Relaxed structures from a DFT study of the etch step (*N)SiF3 + PF5(g) → *N(PF4) + SiF4(g) (PF5 breaking the last Si-N back bond; once the site has reacted with 2 HF; the site also has a dative bond) on β-Si3N4(0001) with 6.0 NH2 and 6.0 NH per nm²

They can include metastable forms and reference structures, such as a clean host or a free molecule. Learned potentials proposed many of the starting structures, and made any amorphous part.

A slab (F8H45N68PSi45), relaxed in r2SCAN+rVV10 with the first 60 atoms held:
167
Lattice="13.1581 0 0 -6.5791 11.3953 0 0 0 27.5" pbc="T T F"
H 10.91 0.98 6
H 6.86 1.36 6
H 1.97 1.46 6
H 4.33 4.77 6
H 0.28 5.16 6
H 8.55 5.26 6
H -2.25 8.57 6
H 6.86 8.96 6
H 1.97 9.06 6
H 4.55 1.87 6.36
H -0.66 2.73 6.36
H 9.27 3 6.36
H -2.03 5.66 6.36
H 5.92 6.52 6.36
H 2.69 6.8 6.36
H 4.55 9.46 6.36
H -0.66 10.32 6.36
H -3.89 10.6 6.36
N 8.77 0 7.2
Si 10.49 0.21 7.2
Si 7.73 1.38 7.2
Si 1.52 2.21 7.2
N -0.2 2.39 7.2
N 4.61 2.43 7.2
N 8.75 2.78 7.2
N 2.19 3.8 7.2
Si 3.91 4.01 7.2
Si 1.15 5.18 7.2
Si 8.1 6.01 7.2
N -1.97 6.22 7.2
N 6.38 6.19 7.2
N 2.17 6.58 7.2
N 8.768 7.6 7.2
Si -2.67 7.81 7.2
Si 7.73 8.98 7.2
Si 1.52 9.8 7.2
N -0.2 9.99 7.2
N 4.61 10.02 7.2
N -4.41 10.38 7.2
N 4.39 0 8.65
N 10.98 1.02 8.65
N 1.97 1.37 8.65
N 6.78 1.41 8.65
Si 5.06 1.59 8.65
Si -1.15 2.42 8.65
Si 9.25 3.59 8.65
N -2.19 3.8 8.65
N 4.41 4.82 8.65
N 0.2 5.2 8.65
N 8.55 5.17 8.65
Si -1.52 5.39 8.65
Si 5.43 6.22 8.65
Si 2.67 7.38 8.65
N 4.39 7.6 8.65
N -2.17 8.62 8.65
N 1.97 8.97 8.65
N 6.78 9 8.65
Si 5.06 9.19 8.65
Si -1.15 10.02 8.65
Si -3.91 11.18 8.65
N 8.765 0.005 10.13
Si 10.485 0.202 10.101
Si 7.735 1.398 10.104
Si 1.505 2.213 10.092
N -0.221 2.4 10.097
N 4.631 2.423 10.095
N 8.763 2.796 10.1
Si 3.917 4.001 10.113
Si 1.157 5.186 10.12
Si 8.087 6.001 10.104
N -1.939 6.213 10.103
N 6.36 6.178 10.094
N 2.177 6.591 10.094
N -4.382 7.588 10.13
Si -2.66 7.796 10.105
Si 7.743 8.978 10.101
Si 1.506 9.81 10.1
N -0.217 9.989 10.097
N 4.617 10.016 10.093
N -4.384 10.368 10.091
N 2.197 3.801 10.169
N 2.001 1.334 11.451
Si 2.678 7.413 11.541
N 10.973 1.003 11.558
N 6.79 1.431 11.561
Si 5.067 1.586 11.552
Si -1.166 2.404 11.55
Si 9.254 3.605 11.56
N 4.393 4.81 11.58
N 0.242 5.197 11.6
N 8.542 5.176 11.557
Si -1.487 5.386 11.57
Si 5.418 6.218 11.553
N 4.393 7.608 11.635
N -2.171 8.607 11.555
N 1.96 8.982 11.551
N 6.803 9.022 11.554
Si 5.087 9.192 11.55
Si -1.154 10 11.561
Si -3.896 11.175 11.551
N -2.182 3.8 11.665
N -2.177 11.388 11.667
H 2.181 1.949 12.235
N 4.506 2.461 12.919
N 8.752 2.725 12.941
N -2.047 6.264 12.919
N 6.448 6.258 12.905
N 2.206 6.533 12.916
N -0.15 9.994 12.943
N 4.575 10.056 12.936
N -4.437 10.361 12.949
Si 10.463 0.218 13.021
Si 7.717 1.365 13.021
N -0.195 2.374 12.971
Si 8.134 6.03 13.01
Si -2.685 7.846 13.024
Si 7.722 8.983 13.029
Si 1.542 9.796 13.023
H 0.288 1.486 13.085
Si 3.956 4.074 13.085
Si 1.138 5.224 13.104
N 8.76 -0.001 13.18
N -4.384 7.621 13.185
N 2.24 3.917 13.545
H -2.421 5.642 13.634
H 2.929 6.556 13.631
H 6.1 6.921 13.598
H 4.191 9.419 13.632
H -0.513 10.641 13.64
H 4.257 1.81 13.654
H 9.481 2.73 13.65
H -3.779 10.438 13.718
H -0.809 2.525 13.762
N 6.715 1.316 14.429
N 4.57 4.943 14.431
N 8.658 5.191 14.43
H -0.445 6.273 14.382
N -2.224 8.713 14.442
N 6.72 8.881 14.431
N 2.105 8.966 14.432
N 10.884 1.054 14.491
H 5.56 5.134 14.463
N 0.218 5.519 14.523
F 2.191 1.386 14.576
H 6.125 2.112 14.623
H 8.314 4.251 14.565
H 1.736 8.042 14.61
H -1.243 8.886 14.608
H 6.072 9.633 14.608
H 11.822 0.974 14.856
Si 1.925 2.924 14.858
H -0.273 4.762 14.975
H 10.23 0.854 15.236
H 7.178 1.002 15.271
H 4.203 4.686 15.334
H 8.576 5.73 15.281
H -2.694 8.42 15.287
H 7.211 8.62 15.275
H 2.083 9.521 15.276
F 0.513 2.953 15.576
F 2.92 3.214 16.069
F 2.691 6.505 16.564
F 4.873 8.069 16.698
F 4.693 5.964 17.348
P 3.763 7.247 17.381
F 2.839 8.539 17.422
F 3.722 7.178 18.922

A slab (F8H45N68PSi45), relaxed in r2SCAN+rVV10 with the first 60 atoms held:
167
Lattice="13.1581 0 0 -6.5791 11.3953 0 0 0 27.5" pbc="T T F"
H 10.91 0.98 6
H 6.86 1.36 6
H 1.97 1.46 6
H 4.33 4.77 6
H 0.28 5.16 6
H 8.55 5.26 6
H -2.25 8.57 6
H 6.86 8.96 6
H 1.97 9.06 6
H 4.55 1.87 6.36
H -0.66 2.73 6.36
H 9.27 3 6.36
H -2.03 5.66 6.36
H 5.92 6.52 6.36
H 2.69 6.8 6.36
H 4.55 9.46 6.36
H -0.66 10.32 6.36
H -3.89 10.6 6.36
N 8.77 0 7.2
Si 10.49 0.21 7.2
Si 7.73 1.38 7.2
Si 1.52 2.21 7.2
N -0.2 2.39 7.2
N 4.61 2.43 7.2
N 8.75 2.78 7.2
N 2.19 3.8 7.2
Si 3.91 4.01 7.2
Si 1.15 5.18 7.2
Si 8.1 6.01 7.2
N -1.97 6.22 7.2
N 6.38 6.19 7.2
N 2.17 6.58 7.2
N 8.768 7.6 7.2
Si -2.67 7.81 7.2
Si 7.73 8.98 7.2
Si 1.52 9.8 7.2
N -0.2 9.99 7.2
N 4.61 10.02 7.2
N -4.41 10.38 7.2
N 4.39 0 8.65
N 10.98 1.02 8.65
N 1.97 1.37 8.65
N 6.78 1.41 8.65
Si 5.06 1.59 8.65
Si -1.15 2.42 8.65
Si 9.25 3.59 8.65
N -2.19 3.8 8.65
N 4.41 4.82 8.65
N 0.2 5.2 8.65
N 8.55 5.17 8.65
Si -1.52 5.39 8.65
Si 5.43 6.22 8.65
Si 2.67 7.38 8.65
N 4.39 7.6 8.65
N -2.17 8.62 8.65
N 1.97 8.97 8.65
N 6.78 9 8.65
Si 5.06 9.19 8.65
Si -1.15 10.02 8.65
Si -3.91 11.18 8.65
N 8.77 0.006 10.125
Si 10.489 0.202 10.1
Si 7.739 1.397 10.101
Si 1.5 2.211 10.096
N -0.223 2.401 10.092
N 4.631 2.422 10.09
N 8.759 2.8 10.098
Si 3.917 4 10.117
Si 1.156 5.187 10.123
Si 8.084 6.003 10.103
N -1.937 6.215 10.103
N 6.357 6.182 10.098
N 2.178 6.592 10.098
N -4.382 7.589 10.13
Si -2.66 7.795 10.105
Si 7.742 8.98 10.103
Si 1.509 9.812 10.097
N -0.214 9.984 10.094
N 4.62 10.015 10.094
N -4.383 10.367 10.092
N 2.195 3.801 10.179
N 2.005 1.331 11.452
Si 5.074 1.569 11.534
Si 2.679 7.421 11.54
N 10.98 1.006 11.551
N 6.795 1.421 11.554
Si -1.171 2.411 11.55
Si 9.248 3.61 11.559
N 4.396 4.806 11.589
N 0.242 5.209 11.612
N 8.534 5.183 11.56
Si -1.492 5.385 11.57
Si 5.415 6.217 11.558
N 4.395 7.613 11.641
N -2.164 8.597 11.559
N 1.963 8.988 11.551
N 6.807 9.033 11.562
Si 5.089 9.201 11.557
Si -1.149 9.992 11.558
Si -3.892 11.174 11.552
N -2.189 3.806 11.65
N -2.173 11.374 11.652
H 2.175 1.945 12.241
N -0.188 2.441 12.925
N 4.517 2.432 12.889
N 8.748 2.734 12.94
N -2.052 6.246 12.936
N 6.437 6.262 12.919
N 2.207 6.54 12.92
N -0.147 9.997 12.941
N 4.575 10.069 12.937
Si 10.474 0.24 13.023
Si 7.717 1.371 13.02
Si 8.124 6.039 13.012
Si -2.681 7.838 13.027
Si 7.726 8.997 13.037
Si 1.547 9.813 13.017
N -4.425 10.38 12.973
Si 3.997 4.033 13.095
Si 1.154 5.207 13.099
N 8.768 0.009 13.18
H 0.357 1.632 13.176
N -4.384 7.629 13.186
H 9.503 2.684 13.624
N 2.296 3.952 13.606
H -2.52 5.616 13.59
H 6.093 6.92 13.617
H 4.198 9.434 13.639
H -0.506 10.656 13.63
H 4.311 1.814 13.663
H -0.531 2.951 13.724
H 2.901 6.641 13.651
H -3.71 10.382 13.697
H -0.692 5.878 14.348
N 6.713 1.312 14.426
N 8.67 5.199 14.419
N -2.221 8.72 14.436
N 6.718 8.898 14.443
N 2.107 8.988 14.429
N 10.867 1.122 14.457
H 8.388 4.238 14.544
N 4.716 4.633 14.533
H 5.7 4.861 14.473
N 0.123 5.29 14.474
H 6.113 2.097 14.64
H 1.727 8.076 14.632
H -1.238 8.896 14.587
H 6.094 9.675 14.605
H 11.82 1.317 14.72
Si 2.099 3.229 15.116
H 4.246 5.346 15.071
H 10.325 0.849 15.264
H 7.186 0.997 15.262
H 8.626 5.72 15.283
H -2.678 8.424 15.287
H 7.237 8.682 15.284
H 2.141 9.559 15.262
F 3.164 2.086 15.389
H 0.568 5.493 15.359
F 0.739 2.492 15.453
F 2.25 4.25 16.331
F 3.409 6.958 16.293
F 1.558 6.683 17.458
P 3.051 6.811 17.837
F 4.052 5.647 17.948
F 3.58 8.234 18.105
F 2.673 6.632 19.359

A slab (F3H45N68Si45), relaxed in r2SCAN+rVV10 with the first 60 atoms held:
161
Lattice="13.1581 0 0 -6.5791 11.3953 0 0 0 27.5" pbc="T T F"
H 10.91 0.98 6
H 6.86 1.36 6
H 1.97 1.46 6
H 4.33 4.77 6
H 0.28 5.16 6
H 8.55 5.26 6
H -2.25 8.57 6
H 6.86 8.96 6
H 1.97 9.06 6
H 4.55 1.87 6.36
H -0.66 2.73 6.36
H 9.27 3 6.36
H -2.03 5.66 6.36
H 5.92 6.52 6.36
H 2.69 6.8 6.36
H 4.55 9.46 6.36
H -0.66 10.32 6.36
H -3.89 10.6 6.36
N 8.77 0 7.2
Si 10.49 0.21 7.2
Si 7.73 1.38 7.2
Si 1.52 2.21 7.2
N -0.2 2.39 7.2
N 4.61 2.43 7.2
N 8.75 2.78 7.2
N 2.19 3.8 7.2
Si 3.91 4.01 7.2
Si 1.15 5.18 7.2
Si 8.1 6.01 7.2
N -1.97 6.22 7.2
N 6.38 6.19 7.2
N 2.17 6.58 7.2
N 8.768 7.6 7.2
Si -2.67 7.81 7.2
Si 7.73 8.98 7.2
Si 1.52 9.8 7.2
N -0.2 9.99 7.2
N 4.61 10.02 7.2
N -4.41 10.38 7.2
N 4.39 0 8.65
N 10.98 1.02 8.65
N 1.97 1.37 8.65
N 6.78 1.41 8.65
Si 5.06 1.59 8.65
Si -1.15 2.42 8.65
Si 9.25 3.59 8.65
N -2.19 3.8 8.65
N 4.41 4.82 8.65
N 0.2 5.2 8.65
N 8.55 5.17 8.65
Si -1.52 5.39 8.65
Si 5.43 6.22 8.65
Si 2.67 7.38 8.65
N 4.39 7.6 8.65
N -2.17 8.62 8.65
N 1.97 8.97 8.65
N 6.78 9 8.65
Si 5.06 9.19 8.65
Si -1.15 10.02 8.65
Si -3.91 11.18 8.65
N 8.769 0.005 10.124
Si 10.488 0.198 10.101
Si 7.737 1.395 10.103
Si 1.509 2.213 10.095
N -0.217 2.399 10.094
N 4.635 2.417 10.097
N 8.76 2.798 10.098
Si 3.928 3.997 10.12
Si 1.165 5.185 10.093
Si 8.085 6.006 10.102
N -1.95 6.214 10.1
N 6.357 6.182 10.098
N 2.176 6.595 10.102
N -4.383 7.593 10.128
Si -2.662 7.799 10.105
Si 7.739 8.981 10.104
Si 1.508 9.811 10.099
N -0.214 9.986 10.094
N 4.619 10.01 10.098
N -4.39 10.373 10.095
N 2.203 3.804 10.165
N 2.017 1.347 11.462
Si -1.17 2.406 11.544
N 0.224 5.19 11.549
N 10.974 1.005 11.554
N 6.797 1.423 11.558
Si 5.075 1.57 11.553
Si 9.247 3.607 11.558
N 4.406 4.796 11.593
N 8.55 5.185 11.554
Si -1.502 5.387 11.562
Si 5.417 6.208 11.565
Si 2.661 7.419 11.559
N -2.156 8.594 11.558
N 1.962 8.991 11.555
N 6.805 9.018 11.562
Si 5.086 9.185 11.56
Si -1.146 9.993 11.561
Si -3.893 11.179 11.554
N -2.191 3.802 11.661
N 4.381 7.597 11.659
N -2.173 11.374 11.656
H 2.245 1.976 12.228
N -0.196 2.434 12.944
N 4.529 2.42 12.926
N 8.746 2.734 12.941
N 6.458 6.257 12.911
N -0.143 9.998 12.944
N 4.583 10.06 12.94
Si 10.476 0.224 13.022
Si 7.717 1.369 13.024
H 0.447 1.659 13.044
Si 1.178 5.148 12.971
Si 8.142 6.036 13.009
N -1.98 6.255 12.956
N 2.124 6.567 12.955
Si -2.651 7.835 13.035
Si 7.737 8.982 13.033
Si 1.55 9.813 13.026
N -4.43 10.376 12.965
Si 3.981 4.025 13.1
N 8.772 0.012 13.177
N -4.357 7.621 13.179
N 2.281 3.925 13.466
H 9.482 2.731 13.643
H -2.432 5.642 13.635
H 2.902 6.496 13.612
H 6.1 6.899 13.617
H 4.195 9.43 13.641
H -0.502 10.656 13.634
H 4.187 1.807 13.659
H -3.727 10.395 13.7
H -0.778 2.488 13.767
N 6.723 1.297 14.431
H -0.655 4.552 14.423
N 4.59 4.905 14.443
N 8.693 5.196 14.42
N -2.218 8.732 14.442
N 6.738 8.874 14.439
N 2.137 9.009 14.436
N 10.906 1.071 14.48
N 0.281 4.928 14.507
H 5.58 5.086 14.496
H 6.063 2.039 14.61
H 8.342 4.26 14.565
H 1.847 8.062 14.622
H -1.241 8.909 14.618
H 6.098 9.637 14.605
H 11.847 1.003 14.844
Si 1.728 3.565 15.071
H 0.218 5.758 15.087
H 10.256 0.889 15.233
H 7.188 1.008 15.279
H 4.195 4.7 15.349
H 8.634 5.739 15.271
H -2.705 8.463 15.285
H 7.245 8.646 15.283
H 2.154 9.567 15.277
F 2.895 2.464 15.421
F 0.533 2.612 15.58
F 2.139 4.605 16.234

A slab (F4H45N68PSi44), relaxed in r2SCAN+rVV10 with the first 60 atoms held:
162
Lattice="13.1581 0 0 -6.5791 11.3953 0 0 0 27.5" pbc="T T F"
H 10.91 0.98 6
H 6.86 1.36 6
H 1.97 1.46 6
H 4.33 4.77 6
H 0.28 5.16 6
H 8.55 5.26 6
H -2.25 8.57 6
H 6.86 8.96 6
H 1.97 9.06 6
H 4.55 1.87 6.36
H -0.66 2.73 6.36
H 9.27 3 6.36
H -2.03 5.66 6.36
H 5.92 6.52 6.36
H 2.69 6.8 6.36
H 4.55 9.46 6.36
H -0.66 10.32 6.36
H -3.89 10.6 6.36
N 8.77 0 7.2
Si 10.49 0.21 7.2
Si 7.73 1.38 7.2
Si 1.52 2.21 7.2
N -0.2 2.39 7.2
N 4.61 2.43 7.2
N 8.75 2.78 7.2
N 2.19 3.8 7.2
Si 3.91 4.01 7.2
Si 1.15 5.18 7.2
Si 8.1 6.01 7.2
N -1.97 6.22 7.2
N 6.38 6.19 7.2
N 2.17 6.58 7.2
N 8.768 7.6 7.2
Si -2.67 7.81 7.2
Si 7.73 8.98 7.2
Si 1.52 9.8 7.2
N -0.2 9.99 7.2
N 4.61 10.02 7.2
N -4.41 10.38 7.2
N 4.39 0 8.65
N 10.98 1.02 8.65
N 1.97 1.37 8.65
N 6.78 1.41 8.65
Si 5.06 1.59 8.65
Si -1.15 2.42 8.65
Si 9.25 3.59 8.65
N -2.19 3.8 8.65
N 4.41 4.82 8.65
N 0.2 5.2 8.65
N 8.55 5.17 8.65
Si -1.52 5.39 8.65
Si 5.43 6.22 8.65
Si 2.67 7.38 8.65
N 4.39 7.6 8.65
N -2.17 8.62 8.65
N 1.97 8.97 8.65
N 6.78 9 8.65
Si 5.06 9.19 8.65
Si -1.15 10.02 8.65
Si -3.91 11.18 8.65
N 8.768 0.002 10.132
Si 10.488 0.202 10.102
Si 7.737 1.395 10.103
Si 1.499 2.212 10.095
N -0.224 2.404 10.095
N 4.632 2.423 10.093
N 8.759 2.796 10.097
Si 3.917 3.999 10.114
Si 1.156 5.188 10.124
Si 8.087 6.002 10.102
N -1.935 6.217 10.101
N 6.36 6.181 10.093
N 2.178 6.59 10.096
N -4.381 7.589 10.131
Si -2.659 7.798 10.105
Si 7.743 8.98 10.102
Si 1.507 9.807 10.101
N -0.216 9.988 10.096
N 4.618 10.015 10.093
N -4.38 10.365 10.09
N 2.195 3.803 10.181
N 2.001 1.331 11.446
Si 5.072 1.582 11.546
Si 2.679 7.409 11.544
N 10.983 1.002 11.555
N 6.794 1.425 11.558
Si -1.172 2.411 11.555
Si 9.248 3.605 11.558
N -2.191 3.806 11.646
N 4.403 4.807 11.583
N 0.241 5.209 11.613
N 8.535 5.178 11.556
Si -1.496 5.385 11.565
Si 5.42 6.225 11.551
N 4.393 7.611 11.634
N -2.165 8.606 11.556
N 1.954 8.973 11.555
N 6.804 9.028 11.556
Si 5.087 9.198 11.553
Si -1.151 10.002 11.562
Si -3.895 11.176 11.551
N -2.175 11.388 11.665
H 2.124 1.92 12.259
N -0.207 2.452 12.945
N 4.529 2.459 12.915
N 8.754 2.726 12.939
N -2.068 6.255 12.918
N 6.45 6.274 12.901
N 2.235 6.497 12.917
N -0.147 10 12.944
N 4.571 10.06 12.935
Si 10.473 0.231 13.023
Si 7.722 1.365 13.02
Si 8.132 6.038 13.006
Si -2.686 7.848 13.023
Si 7.723 8.992 13.032
Si 1.546 9.801 13.022
N -4.428 10.367 12.955
Si 4.011 4.07 13.093
Si 1.133 5.214 13.112
N 8.767 -0.001 13.183
H 0.345 1.655 13.215
N -4.384 7.628 13.187
H 4.254 1.812 13.644
H 9.507 2.683 13.625
N 2.286 3.926 13.636
H -2.515 5.624 13.585
H 2.984 6.507 13.605
H 6.105 6.945 13.588
H 4.185 9.424 13.631
H -0.504 10.658 13.634
H -0.569 2.98 13.724
H -3.752 10.423 13.711
H -0.711 5.947 14.303
N 6.717 1.31 14.428
F 2.12 1.6 14.378
N 4.618 4.941 14.43
N 8.667 5.194 14.415
N 0.059 5.305 14.435
N -2.216 8.715 14.438
N 6.718 8.897 14.436
N 2.112 8.962 14.423
N 10.866 1.103 14.466
H 8.373 4.236 14.538
H 5.595 5.177 14.477
H 6.118 2.101 14.617
H 1.777 8.021 14.576
H -1.233 8.886 14.587
H 6.084 9.667 14.596
H 11.825 1.285 14.714
P 2.119 3.091 15.026
H 10.345 0.791 15.274
H 7.2 1.025 15.269
H 4.168 4.893 15.328
H 8.624 5.716 15.278
H -2.671 8.409 15.287
H 7.229 8.677 15.28
H 2.08 9.5 15.277
H 0.455 5.361 15.36
F 0.732 2.734 15.651
F 3.416 2.63 15.793
F 2.134 4.39 16.031

A slab (F4H45N68PSi44), relaxed in r2SCAN+rVV10 with the first 60 atoms held:
162
Lattice="13.1581 0 0 -6.5791 11.3953 0 0 0 27.5" pbc="T T F"
H 10.91 0.98 6
H 6.86 1.36 6
H 1.97 1.46 6
H 4.33 4.77 6
H 0.28 5.16 6
H 8.55 5.26 6
H -2.25 8.57 6
H 6.86 8.96 6
H 1.97 9.06 6
H 4.55 1.87 6.36
H -0.66 2.73 6.36
H 9.27 3 6.36
H -2.03 5.66 6.36
H 5.92 6.52 6.36
H 2.69 6.8 6.36
H 4.55 9.46 6.36
H -0.66 10.32 6.36
H -3.89 10.6 6.36
N 8.77 0 7.2
Si 10.49 0.21 7.2
Si 7.73 1.38 7.2
Si 1.52 2.21 7.2
N -0.2 2.39 7.2
N 4.61 2.43 7.2
N 8.75 2.78 7.2
N 2.19 3.8 7.2
Si 3.91 4.01 7.2
Si 1.15 5.18 7.2
Si 8.1 6.01 7.2
N -1.97 6.22 7.2
N 6.38 6.19 7.2
N 2.17 6.58 7.2
N 8.768 7.6 7.2
Si -2.67 7.81 7.2
Si 7.73 8.98 7.2
Si 1.52 9.8 7.2
N -0.2 9.99 7.2
N 4.61 10.02 7.2
N -4.41 10.38 7.2
N 4.39 0 8.65
N 10.98 1.02 8.65
N 1.97 1.37 8.65
N 6.78 1.41 8.65
Si 5.06 1.59 8.65
Si -1.15 2.42 8.65
Si 9.25 3.59 8.65
N -2.19 3.8 8.65
N 4.41 4.82 8.65
N 0.2 5.2 8.65
N 8.55 5.17 8.65
Si -1.52 5.39 8.65
Si 5.43 6.22 8.65
Si 2.67 7.38 8.65
N 4.39 7.6 8.65
N -2.17 8.62 8.65
N 1.97 8.97 8.65
N 6.78 9 8.65
Si 5.06 9.19 8.65
Si -1.15 10.02 8.65
Si -3.91 11.18 8.65
N 8.768 0.002 10.132
Si 10.488 0.202 10.102
Si 7.737 1.395 10.103
Si 1.499 2.212 10.095
N -0.224 2.404 10.095
N 4.632 2.423 10.094
N 8.759 2.796 10.097
Si 3.916 3.999 10.114
Si 1.156 5.188 10.124
Si 8.087 6.002 10.102
N -1.936 6.217 10.101
N 6.36 6.181 10.093
N 2.179 6.59 10.096
N -4.381 7.588 10.131
Si -2.659 7.798 10.105
Si 7.743 8.98 10.102
Si 1.506 9.807 10.102
N -0.216 9.989 10.096
N 4.618 10.015 10.093
N -4.38 10.365 10.091
N 2.195 3.803 10.18
N 2.002 1.332 11.446
Si 5.072 1.582 11.546
Si 2.679 7.409 11.543
N 10.982 1.003 11.555
N 6.794 1.425 11.559
Si -1.171 2.411 11.555
Si 9.248 3.605 11.558
N -2.191 3.805 11.647
N 4.403 4.807 11.583
N 0.241 5.209 11.613
N 8.535 5.178 11.556
Si -1.496 5.385 11.566
Si 5.421 6.225 11.55
N 4.393 7.611 11.634
N -2.166 8.606 11.556
N 1.954 8.973 11.555
N 6.804 9.028 11.556
Si 5.087 9.198 11.553
Si -1.151 10.002 11.562
Si -3.895 11.177 11.551
N -2.175 11.388 11.665
H 2.127 1.922 12.258
N -0.206 2.45 12.945
N 4.529 2.459 12.915
N 8.754 2.726 12.939
N -2.068 6.255 12.917
N 6.45 6.274 12.901
N 2.235 6.498 12.916
N -0.147 9.999 12.943
N 4.572 10.061 12.935
Si 10.473 0.231 13.023
Si 7.721 1.364 13.021
Si 8.133 6.038 13.006
Si -2.686 7.849 13.023
Si 7.723 8.993 13.032
Si 1.546 9.801 13.023
N -4.43 10.368 12.955
Si 4.01 4.07 13.093
Si 1.133 5.215 13.113
N 8.767 -0.001 13.183
H 0.346 1.651 13.213
N -4.385 7.629 13.187
H 4.258 1.813 13.646
H 9.504 2.687 13.628
N 2.285 3.927 13.636
H -2.513 5.624 13.585
H 2.984 6.508 13.605
H 6.105 6.944 13.588
H 4.188 9.424 13.632
H -0.506 10.653 13.636
H -0.572 2.973 13.726
H -3.758 10.43 13.714
H -0.711 5.949 14.304
N 6.717 1.31 14.429
F 2.121 1.601 14.378
N 4.618 4.94 14.431
N 8.667 5.196 14.416
N 0.06 5.307 14.435
N -2.216 8.713 14.439
N 6.717 8.896 14.437
N 2.112 8.961 14.423
N 10.866 1.101 14.467
H 8.369 4.24 14.545
H 5.594 5.176 14.481
H 6.119 2.102 14.619
H 1.776 8.021 14.578
H -1.233 8.879 14.594
H 6.085 9.667 14.6
H 11.825 1.279 14.718
P 2.119 3.092 15.027
H 10.345 0.786 15.274
H 7.199 1.023 15.269
H 4.163 4.899 15.327
H 8.628 5.722 15.277
H -2.679 8.416 15.286
H 7.227 8.668 15.28
H 2.087 9.5 15.278
H 0.455 5.363 15.36
F 0.733 2.734 15.652
F 3.413 2.631 15.797
F 2.132 4.393 16.03

A slab (F4H45N68PSi44), relaxed in r2SCAN+rVV10 with the first 60 atoms held:
162
Lattice="13.1581 0 0 -6.5791 11.3953 0 0 0 27.5" pbc="T T F"
H 10.91 0.98 6
H 6.86 1.36 6
H 1.97 1.46 6
H 4.33 4.77 6
H 0.28 5.16 6
H 8.55 5.26 6
H -2.25 8.57 6
H 6.86 8.96 6
H 1.97 9.06 6
H 4.55 1.87 6.36
H -0.66 2.73 6.36
H 9.27 3 6.36
H -2.03 5.66 6.36
H 5.92 6.52 6.36
H 2.69 6.8 6.36
H 4.55 9.46 6.36
H -0.66 10.32 6.36
H -3.89 10.6 6.36
N 8.77 0 7.2
Si 10.49 0.21 7.2
Si 7.73 1.38 7.2
Si 1.52 2.21 7.2
N -0.2 2.39 7.2
N 4.61 2.43 7.2
N 8.75 2.78 7.2
N 2.19 3.8 7.2
Si 3.91 4.01 7.2
Si 1.15 5.18 7.2
Si 8.1 6.01 7.2
N -1.97 6.22 7.2
N 6.38 6.19 7.2
N 2.17 6.58 7.2
N 8.768 7.6 7.2
Si -2.67 7.81 7.2
Si 7.73 8.98 7.2
Si 1.52 9.8 7.2
N -0.2 9.99 7.2
N 4.61 10.02 7.2
N -4.41 10.38 7.2
N 4.39 0 8.65
N 10.98 1.02 8.65
N 1.97 1.37 8.65
N 6.78 1.41 8.65
Si 5.06 1.59 8.65
Si -1.15 2.42 8.65
Si 9.25 3.59 8.65
N -2.19 3.8 8.65
N 4.41 4.82 8.65
N 0.2 5.2 8.65
N 8.55 5.17 8.65
Si -1.52 5.39 8.65
Si 5.43 6.22 8.65
Si 2.67 7.38 8.65
N 4.39 7.6 8.65
N -2.17 8.62 8.65
N 1.97 8.97 8.65
N 6.78 9 8.65
Si 5.06 9.19 8.65
Si -1.15 10.02 8.65
Si -3.91 11.18 8.65
N 8.768 0.002 10.132
Si 10.488 0.202 10.101
Si 7.737 1.395 10.103
Si 1.499 2.212 10.095
N -0.224 2.404 10.095
N 4.632 2.423 10.094
N 8.76 2.796 10.097
Si 3.916 3.998 10.114
Si 1.156 5.188 10.124
Si 8.087 6.002 10.102
N -1.935 6.217 10.101
N 6.36 6.181 10.092
N 2.179 6.59 10.096
N -4.381 7.588 10.131
Si -2.659 7.798 10.105
Si 7.743 8.98 10.101
Si 1.507 9.807 10.102
N -0.216 9.988 10.096
N 4.618 10.015 10.093
N -4.38 10.365 10.09
N 2.195 3.803 10.181
N 2.001 1.331 11.447
Si 5.072 1.582 11.546
Si 2.679 7.409 11.543
N 10.982 1.002 11.555
N 6.793 1.426 11.559
Si -1.172 2.41 11.554
Si 9.249 3.605 11.558
N -2.19 3.805 11.647
N 4.403 4.807 11.583
N 0.241 5.209 11.613
N 8.535 5.178 11.556
Si -1.496 5.384 11.565
Si 5.421 6.225 11.55
N 4.393 7.611 11.634
N -2.165 8.606 11.556
N 1.954 8.973 11.555
N 6.804 9.028 11.556
Si 5.087 9.198 11.553
Si -1.151 10.002 11.562
Si -3.895 11.176 11.551
N -2.175 11.388 11.665
H 2.122 1.92 12.26
N -0.206 2.449 12.945
N 4.527 2.458 12.916
N 8.755 2.726 12.939
N -2.068 6.255 12.917
N 6.45 6.274 12.901
N 2.236 6.497 12.916
N -0.147 10.001 12.944
N 4.572 10.06 12.935
Si 10.473 0.231 13.023
Si 7.722 1.365 13.02
Si 8.133 6.038 13.006
Si -2.686 7.848 13.023
Si 7.723 8.993 13.032
Si 1.546 9.801 13.023
N -4.429 10.367 12.956
Si 4.01 4.07 13.093
Si 1.132 5.215 13.112
N 8.767 -0.001 13.183
H 0.342 1.648 13.214
N -4.384 7.628 13.187
H 4.25 1.811 13.643
H 9.507 2.684 13.626
N 2.285 3.926 13.634
H -2.513 5.624 13.585
H 2.985 6.506 13.605
H 6.106 6.946 13.587
H 4.186 9.424 13.632
H -0.504 10.659 13.634
H -0.574 2.972 13.726
H -3.754 10.425 13.713
H -0.71 5.95 14.305
N 6.717 1.31 14.428
F 2.118 1.6 14.378
N 4.617 4.944 14.428
N 8.665 5.194 14.416
N 0.06 5.307 14.435
N -2.216 8.714 14.438
N 6.717 8.895 14.436
N 2.112 8.961 14.423
N 10.865 1.101 14.467
H 8.372 4.236 14.539
H 5.595 5.179 14.473
H 6.115 2.099 14.615
H 1.778 8.02 14.575
H -1.233 8.885 14.588
H 6.083 9.664 14.599
H 11.824 1.279 14.72
P 2.118 3.091 15.025
H 10.342 0.787 15.273
H 7.199 1.027 15.27
H 4.172 4.889 15.329
H 8.62 5.717 15.279
H -2.672 8.41 15.287
H 7.228 8.67 15.28
H 2.08 9.499 15.278
H 0.454 5.358 15.361
F 0.733 2.735 15.653
F 3.415 2.631 15.792
F 2.135 4.391 16.029
